Relaxed surfaces of NOSr4H2 (R-3m)

Miller indices refer to the conventional cell with roughly a = 3.8 Å, c = 36.9 Å. A slab's termination, or an adsorbate's site, needn't be the most stable one. Unless it was free, the lattice is the bulk crystal's, which may come from another functional.

A (01-18) slab (8 H, 4 N, 4 O and 16 Sr atoms, net moment 1.2 μB), relaxed in r2SCAN+rVV10:
32
Lattice="3.7601 0 0 0 15.163 0 0 0 23.6318" pbc="T T F"
Sr 1.88 12.859 7.076
Sr 1.88 2.176 7.529
Sr 1.88 5.654 7.57
O 0 4.133 7.836
N 0 11.388 7.782
Sr 1.88 9.634 7.852
H 0 7.464 8.012
H 0 1.623 8.668
Sr 0 3.567 10.246
H 1.88 5.588 10.244
Sr 0 11.36 10.263
N 1.88 9.565 10.438
Sr 0 0.201 10.461
Sr 0 7.836 10.605
O 1.88 1.993 10.697
H 1.88 13.418 10.836
H 0 3.854 12.796
O 0 0.116 12.935
Sr 1.88 9.437 13.026
Sr 1.88 1.909 13.17
N 0 7.707 13.194
Sr 1.88 5.913 13.369
H 0 11.685 13.388
Sr 1.88 13.705 13.386
H 1.88 0.486 14.964
H 1.88 9.808 15.62
N 1.88 5.884 15.85
Sr 0 7.638 15.78
O 1.88 13.139 15.796
Sr 0 11.619 16.062
Sr 0 15.097 16.103
Sr 0 4.414 16.555

A (01-12) slab (8 H, 4 N, 4 O and 16 Sr atoms, net moment 1.6 μB), relaxed in r2SCAN+rVV10:
32
Lattice="3.7601 0 0 0 12.6185 0 0 0 28.2981" pbc="T T F"
Sr 0 0.113 7.986
Sr 1.88 6.684 8.359
H 0 7.962 9.213
N 1.88 11.756 9.268
O 0 5.286 9.575
Sr 1.88 3.731 10.015
Sr 0 10.225 10.125
H 0 2.371 11.319
H 1.88 8.287 11.348
Sr 1.88 0.235 11.492
Sr 0 6.633 11.569
N 0 11.395 12.513
O 1.88 5.095 12.602
Sr 0 3.597 13.413
Sr 1.88 9.952 13.434
H 0 7.782 14.037
H 1.88 2.035 14.261
Sr 1.88 6.22 14.885
Sr 0 12.484 14.865
O 0 4.722 15.696
N 1.88 11.041 15.785
Sr 1.88 3.185 16.73
Sr 0 9.583 16.806
H 0 1.53 16.951
H 1.88 7.447 16.979
Sr 1.88 12.211 18.173
Sr 0 6.087 18.283
O 1.88 4.532 18.723
N 0 10.68 19.03
H 1.88 1.856 19.085
Sr 0 3.133 19.939
Sr 1.88 9.705 20.313

A (0 1 -1 11) slab (10 H, 5 N, 5 O and 20 Sr atoms, net moment 3.4 μB), relaxed in r2SCAN+rVV10 with the first 15 atoms held:
40
Lattice="3.7601 0 0 1.88 17.2358 0 0 0 26.5813" pbc="T T F"
Sr 1.88 10.179 11.513
N 3.76 11.914 11.675
Sr 1.88 13.649 11.836
H 3.76 15.8 12.397
Sr 3.76 0.383 12.639
O 1.88 2.168 12.849
Sr 3.76 3.954 13.058
H 1.88 5.773 13.301
Sr 3.76 7.924 13.862
N 1.88 9.658 14.023
Sr 3.76 11.393 14.184
H 1.88 13.544 14.745
Sr 3.76 15.363 14.988
O 1.88 17.148 15.197
Sr 1.88 1.698 15.407
Sr 3.76 5.225 7.522
Sr 3.76 8.588 8.168
O 1.88 6.968 8.307
H 1.88 4.156 8.401
H 1.88 10.215 8.959
Sr 3.76 12.566 9.09
Sr 3.76 15.922 9.22
N 1.88 14.298 9.471
H 3.76 0.823 10.236
Sr 1.88 2.638 10.185
Sr 1.88 6.053 10.526
O 3.76 4.407 10.693
H 3.76 7.953 10.967
H 3.76 3.53 15.523
Sr 1.88 5.572 16.221
N 3.76 7.344 16.386
Sr 1.88 9.091 16.603
H 3.76 11.625 16.712
O 3.76 14.888 17.318
Sr 1.88 13.199 17.546
H 1.88 1.097 17.771
Sr 1.88 16.662 17.795
N 1.88 4.908 18.586
Sr 3.76 3.273 18.868
Sr 3.76 6.607 18.963

A (01-15) slab (8 H, 4 N, 4 O and 16 Sr atoms, net moment 2.3 μB), relaxed in r2SCAN+rVV10 with the first 12 atoms held:
32
Lattice="3.7601 0 0 1.88 13.5635 0 0 0 27.1184" pbc="T T F"
O 1.88 3.524 11.508
Sr 3.76 1.777 11.93
H 3.76 13.55 12.332
Sr 1.88 11.338 12.551
N 3.76 9.655 13.001
Sr 1.88 7.971 13.45
H 3.76 5.759 13.669
Sr 1.88 3.969 14.071
O 3.76 2.221 14.493
Sr 1.88 0.474 14.914
H 1.88 12.247 15.317
Sr 3.76 10.035 15.535
Sr 1.88 6.275 8.002
H 3.76 7.708 8.483
O 3.76 4.668 8.78
Sr 1.88 2.973 8.866
Sr 3.76 12.605 9.328
H 3.76 1.312 9.551
N 1.88 11.165 10.11
Sr 3.76 9.42 10.299
H 1.88 6.959 10.821
Sr 3.76 5.229 11.087
N 1.88 8.376 16.026
H 1.88 4.417 16.429
Sr 3.76 6.701 16.629
Sr 3.76 2.708 17.191
O 1.88 0.908 17.263
H 3.76 11.179 17.837
Sr 1.88 12.968 18.065
Sr 1.88 8.937 18.634
N 3.76 7.249 19.047
Sr 1.88 5.897 19.978
